Relaxed structures: P42/mnm Ti2N(210) on P63/mmc Mg(10-10)

2 cells of Ti2N(210) on 4 of Mg(10-10), with [001] along [1-21-3]; the film is strained by +1.7% and −3.0% in the plane and +0.7% along its normal. The learned potential PET-MAD placed the film on the substrate, for up to three pairs of terminations. DFT then relaxed up to 6 Å on each side of the interface, with the rest of the substrate held and the rest of the film rigid, and the same atoms of each slab alone.

The interface (40 Mg, 24 N and 48 Ti atoms), relaxed in r2SCAN+rVV10:
112
Lattice="3.1418 5.2365 0 -9.4253 5.2365 0 0 0 40.32" pbc="T T F"
Mg -6.288 3.925 7.444
Mg -3.146 3.925 7.444
Mg -0.004 3.925 7.444
Mg -6.288 9.161 7.444
Mg -1.575 1.307 8.208
Mg -7.858 6.543 8.208
Mg -4.717 6.543 8.208
Mg -1.575 6.543 8.208
Mg -4.716 3.926 10.135
Mg -1.574 3.926 10.135
Mg 1.568 3.926 10.135
Mg -4.716 9.163 10.135
Mg -0.002 1.31 10.987
Mg -6.285 6.546 10.987
Mg -3.144 6.546 10.987
Mg -0.002 6.546 10.987
Mg -6.284 3.927 12.841
Mg -3.142 3.927 12.841
Mg 0 3.927 12.841
Mg -6.284 9.164 12.841
Mg -1.571 1.309 13.748
Mg -7.854 6.546 13.748
Mg -4.713 6.546 13.748
Mg -1.571 6.546 13.748
Mg -4.792 3.863 15.688
Mg -1.589 3.88 15.657
Mg 1.647 4.09 15.807
Mg -4.66 9.247 15.787
Mg -0.1 6.566 16.317
Mg -6.237 6.689 16.268
Mg -3.187 6.341 16.359
Mg 0.134 1.482 16.46
Mg -0.199 3.929 18.494
Mg -5.812 4.975 18.574
Mg -1.77 1.263 18.744
Mg -4.303 7.671 18.658
Mg -3.204 3.823 18.811
Mg -8.734 4.99 18.972
Mg -1.643 6.45 19.047
Mg -7.184 7.657 18.978
Ti 0.043 1.947 20.917
Ti 1.614 4.561 20.93
Ti -5.569 3.27 21
Ti -3.993 5.862 20.986
N -8.998 5.205 21.129
N -7.432 7.808 21.123
Ti -2.894 1.858 21.382
Ti -1.336 4.433 21.352
Ti -6.993 5.814 21.46
Ti -5.423 8.43 21.451
N -5.298 4.872 22.219
N -3.727 7.483 22.209
Ti -3.628 3.971 23.071
Ti -2.056 6.587 23.059
Ti -9.328 5.372 23.18
Ti -7.754 7.993 23.179
N -3.213 1.984 23.391
N -1.64 4.605 23.379
Ti -6.523 3.819 23.568
Ti -4.95 6.441 23.565
Ti -1.252 2.632 23.689
Ti 0.314 5.247 23.69
N 0.417 1.711 24.48
N 1.987 4.33 24.482
Ti -7.335 6.027 25.226
Ti -5.764 8.645 25.229
Ti -3.682 2.238 25.374
Ti -2.111 4.858 25.372
N -6.945 4.054 25.587
N -5.374 6.671 25.587
Ti -0.784 0.638 25.806
Ti 0.786 3.256 25.805
Ti -4.998 4.708 26.038
Ti -3.427 7.326 26.038
N -3.317 3.783 26.707
N -1.746 6.401 26.707
Ti -1.633 2.854 27.372
Ti -0.062 5.472 27.372
Ti -7.476 4.346 27.57
Ti -5.906 6.964 27.57
N -1.273 0.901 27.817
N 0.298 3.519 27.817
Ti -4.541 2.72 28.039
Ti -2.97 5.338 28.039
Ti 0.687 1.548 28.169
Ti 2.258 4.167 28.169
N -7.066 5.863 28.887
N -5.495 8.481 28.887
Ti -5.395 4.948 29.683
Ti -3.824 7.566 29.683
Ti -1.673 1.128 29.817
Ti -0.103 3.746 29.817
N -4.991 2.969 30.068
N -3.42 5.588 30.068
Ti -8.311 4.811 30.201
Ti -6.74 7.429 30.201
Ti -2.98 3.589 30.286
Ti -1.409 6.207 30.286
N -1.329 2.696 31.176
N 0.242 5.314 31.176
Ti 0.376 1.738 31.854
Ti 1.947 4.356 31.854
Ti -5.177 3.056 32.175
Ti -3.606 5.675 32.175
N -8.638 4.98 32.317
N -7.068 7.598 32.317
Ti -2.58 1.659 32.359
Ti -1.01 4.277 32.359
Ti -6.72 5.64 32.417
Ti -5.149 8.258 32.417
N -5.108 4.79 32.95
N -3.538 7.409 32.95

The strained slab of P42/mnm Ti2N(210) alone (24 N and 48 Ti atoms), relaxed in r2SCAN+rVV10:
72
Lattice="3.1418 5.2365 0 -9.4253 5.2365 0 0 0 25.6" pbc="T T F"
Ti 0.113 1.935 6.776
Ti 1.684 4.553 6.776
Ti -5.556 3.27 6.852
N -8.958 5.2 6.852
Ti -3.985 5.889 6.852
N -7.388 7.819 6.852
Ti -2.868 1.801 7.205
Ti -1.297 4.419 7.205
Ti -6.957 5.814 7.278
Ti -5.387 8.432 7.279
N -5.255 4.859 8.036
N -3.684 7.477 8.036
Ti -3.569 3.939 8.849
Ti -1.998 6.558 8.849
Ti -9.259 5.347 8.973
Ti -7.688 7.966 8.973
N -3.148 1.951 9.194
N -1.578 4.569 9.194
Ti -6.459 3.798 9.385
Ti -4.888 6.416 9.385
Ti -1.184 2.593 9.49
Ti 0.386 5.211 9.49
N 0.481 1.684 10.298
N 2.052 4.302 10.298
Ti -7.277 6.003 11.033
Ti -5.706 8.622 11.033
Ti -3.62 2.21 11.181
Ti -2.049 4.828 11.181
N -6.887 4.029 11.401
N -5.316 6.648 11.401
Ti -0.732 0.615 11.612
Ti 0.839 3.233 11.612
Ti -4.942 4.684 11.846
Ti -3.371 7.303 11.846
N -3.261 3.759 12.515
N -1.69 6.377 12.515
Ti -1.577 2.83 13.181
Ti -0.006 5.449 13.181
Ti -7.421 4.322 13.379
Ti -5.85 6.94 13.379
N -1.217 0.877 13.626
N 0.354 3.496 13.626
Ti -4.485 2.696 13.848
Ti -2.914 5.314 13.848
Ti 0.743 1.524 13.978
Ti 2.313 4.143 13.978
N -7.01 5.84 14.696
N -5.439 8.458 14.696
Ti -5.339 4.924 15.492
Ti -3.768 7.543 15.492
Ti -1.618 1.105 15.626
Ti -0.047 3.723 15.626
N -4.935 2.946 15.876
N -3.365 5.564 15.876
Ti -8.256 4.787 16.009
Ti -6.685 7.405 16.009
Ti -2.924 3.565 16.095
Ti -1.354 6.183 16.095
N -1.273 2.672 16.985
N 0.298 5.29 16.985
Ti 0.432 1.714 17.663
Ti 2.003 4.332 17.663
Ti -5.121 3.033 17.984
Ti -3.55 5.651 17.984
N -8.583 4.957 18.125
N -7.012 7.575 18.125
Ti -2.525 1.635 18.168
Ti -0.954 4.253 18.168
Ti -6.664 5.616 18.225
Ti -5.093 8.234 18.225
N -5.053 4.767 18.758
N -3.482 7.385 18.758

The interface (40 Mg, 24 N and 48 Ti atoms), relaxed in r2SCAN+rVV10:
112
Lattice="3.1418 5.2365 0 -9.4253 5.2365 0 0 0 38.4" pbc="T T F"
Mg -6.288 3.925 6.796
Mg -3.146 3.925 6.796
Mg -0.004 3.925 6.796
Mg -6.288 9.161 6.796
Mg -1.575 1.307 7.559
Mg -7.858 6.543 7.559
Mg -4.717 6.543 7.559
Mg -1.575 6.543 7.559
Mg -4.716 3.926 9.486
Mg -1.574 3.926 9.486
Mg 1.568 3.926 9.486
Mg -4.716 9.163 9.486
Mg -0.002 1.31 10.338
Mg -6.285 6.546 10.338
Mg -3.144 6.546 10.338
Mg -0.002 6.546 10.338
Mg -6.284 3.927 12.192
Mg -3.142 3.927 12.192
Mg 0 3.927 12.192
Mg -6.284 9.164 12.192
Mg -1.571 1.309 13.099
Mg -7.854 6.546 13.099
Mg -4.713 6.546 13.099
Mg -1.571 6.546 13.099
Mg -4.728 3.861 15.012
Mg -1.498 4.045 15.054
Mg 1.613 3.974 15.119
Mg -4.79 9.065 15.099
Mg 0.01 1.422 15.635
Mg -3.182 6.513 15.663
Mg 0.121 6.685 15.728
Mg -6.313 6.307 15.753
Mg -3.167 3.906 17.79
Mg -8.667 5.25 17.986
Mg -7.174 7.937 17.968
Mg -1.623 6.503 18.082
Mg -6.109 3.837 18.182
Mg -4.535 6.462 18.324
Mg -0.665 2.626 18.424
Mg 0.924 5.241 18.4
N -6.844 9.512 19.432
N -8.413 6.89 19.483
Ti -6.755 5.966 20.187
Ti -5.179 8.602 20.199
Ti -3.027 2.115 20.34
N -6.391 4.006 20.438
Ti -1.439 4.727 20.357
N -4.825 6.635 20.439
Ti -0.318 0.656 20.643
Ti 1.243 3.298 20.629
Ti -4.431 4.639 20.832
Ti -2.853 7.27 20.855
N -2.732 3.711 21.557
N -1.153 6.326 21.578
Ti -1.073 2.813 22.398
Ti 0.505 5.43 22.401
Ti -6.818 4.248 22.492
Ti -5.249 6.857 22.489
N -0.656 0.83 22.706
N 0.911 3.445 22.703
Ti -3.941 2.654 22.923
Ti -2.372 5.269 22.924
Ti -8.147 6.725 23.1
Ti -6.577 9.338 23.09
N -6.471 5.799 23.814
N -4.901 8.418 23.809
Ti -4.793 4.88 24.523
Ti -3.222 7.498 24.515
Ti -1.168 1.105 24.701
Ti 0.401 3.724 24.702
N -4.416 2.914 24.916
N -2.844 5.532 24.916
Ti -7.63 4.701 25.167
Ti -6.06 7.319 25.167
Ti -2.481 3.575 25.361
Ti -0.91 6.193 25.361
N -0.8 2.65 26.03
N 0.771 5.268 26.03
Ti 0.884 1.721 26.696
Ti 2.455 4.339 26.696
Ti -4.959 3.213 26.893
Ti -3.389 5.831 26.893
N -8.179 5.003 27.131
N -6.608 7.621 27.131
Ti -2.023 1.589 27.346
Ti -0.452 4.207 27.346
Ti -6.219 5.65 27.488
Ti -4.648 8.268 27.488
N -4.547 4.727 28.214
N -2.976 7.345 28.214
Ti -2.878 3.823 29.064
Ti -1.307 6.441 29.064
Ti -8.564 5.219 29.154
Ti -6.993 7.837 29.154
N -2.464 1.84 29.335
N -0.893 4.458 29.335
Ti -5.813 3.684 29.516
Ti -4.242 6.302 29.516
Ti -0.463 2.461 29.616
Ti 1.108 5.08 29.616
N -8.237 6.79 30.511
N -6.666 9.408 30.511
Ti -6.515 5.821 31.201
Ti -4.944 8.439 31.201
Ti -2.638 1.93 31.377
Ti -1.068 4.549 31.377
N -6.072 3.809 31.638
N -4.502 6.427 31.638
Ti -0.108 0.536 31.688
Ti 1.463 3.155 31.688
Ti -4.135 4.453 31.685
Ti -2.565 7.072 31.685

The strained slab of P42/mnm Ti2N(210) alone (24 N and 48 Ti atoms), relaxed in r2SCAN+rVV10:
72
Lattice="3.1418 5.2365 0 -9.4253 5.2365 0 0 0 25.6" pbc="T T F"
N -8.338 6.826 6.917
N -6.768 9.444 6.918
Ti -6.694 5.98 7.306
Ti -5.123 8.598 7.306
N -6.359 4.024 7.415
N -4.789 6.643 7.415
Ti -3.004 2.12 7.46
Ti -1.433 4.738 7.46
Ti -0.417 0.713 7.648
Ti 1.153 3.331 7.648
Ti -4.381 4.65 7.898
Ti -2.81 7.268 7.898
N -2.705 3.708 8.649
N -1.134 6.326 8.649
Ti -1.046 2.806 9.49
Ti 0.525 5.424 9.49
Ti -6.703 4.197 9.561
Ti -5.132 6.815 9.561
N -0.612 0.808 9.716
N 0.959 3.426 9.716
Ti -3.916 2.651 9.989
Ti -2.345 5.269 9.989
Ti -8.073 6.688 10.124
Ti -6.502 9.306 10.125
N -6.398 5.772 10.88
N -4.827 8.391 10.88
Ti -4.734 4.858 11.61
Ti -3.163 7.476 11.61
Ti -1.083 1.068 11.749
Ti 0.488 3.686 11.749
N -4.348 2.888 11.989
N -2.777 5.506 11.989
Ti -7.563 4.674 12.228
Ti -5.992 7.292 12.228
Ti -2.413 3.549 12.422
Ti -0.842 6.167 12.422
N -0.732 2.623 13.091
N 0.839 5.242 13.091
Ti 0.952 1.694 13.757
Ti 2.523 4.313 13.757
Ti -4.892 3.186 13.955
Ti -3.321 5.804 13.955
N -8.111 4.976 14.192
N -6.54 7.595 14.192
Ti -1.955 1.563 14.407
Ti -0.384 4.181 14.407
Ti -6.151 5.623 14.55
Ti -4.581 8.241 14.55
N -4.479 4.7 15.275
N -2.908 7.319 15.275
Ti -2.81 3.796 16.126
Ti -1.239 6.415 16.126
Ti -8.496 5.192 16.215
Ti -6.925 7.81 16.215
N -2.396 1.813 16.397
N -0.825 4.431 16.397
Ti -5.745 3.658 16.577
Ti -4.174 6.276 16.577
Ti -0.395 2.435 16.677
Ti 1.176 5.053 16.677
N -8.169 6.763 17.572
N -6.598 9.382 17.572
Ti -6.447 5.794 18.262
Ti -4.876 8.413 18.262
Ti -2.571 1.904 18.438
Ti -1 4.522 18.438
Ti -0.04 0.51 18.749
Ti 1.531 3.128 18.749
N -6.004 3.782 18.7
Ti -4.067 4.427 18.746
N -4.434 6.401 18.7
Ti -2.497 7.045 18.746
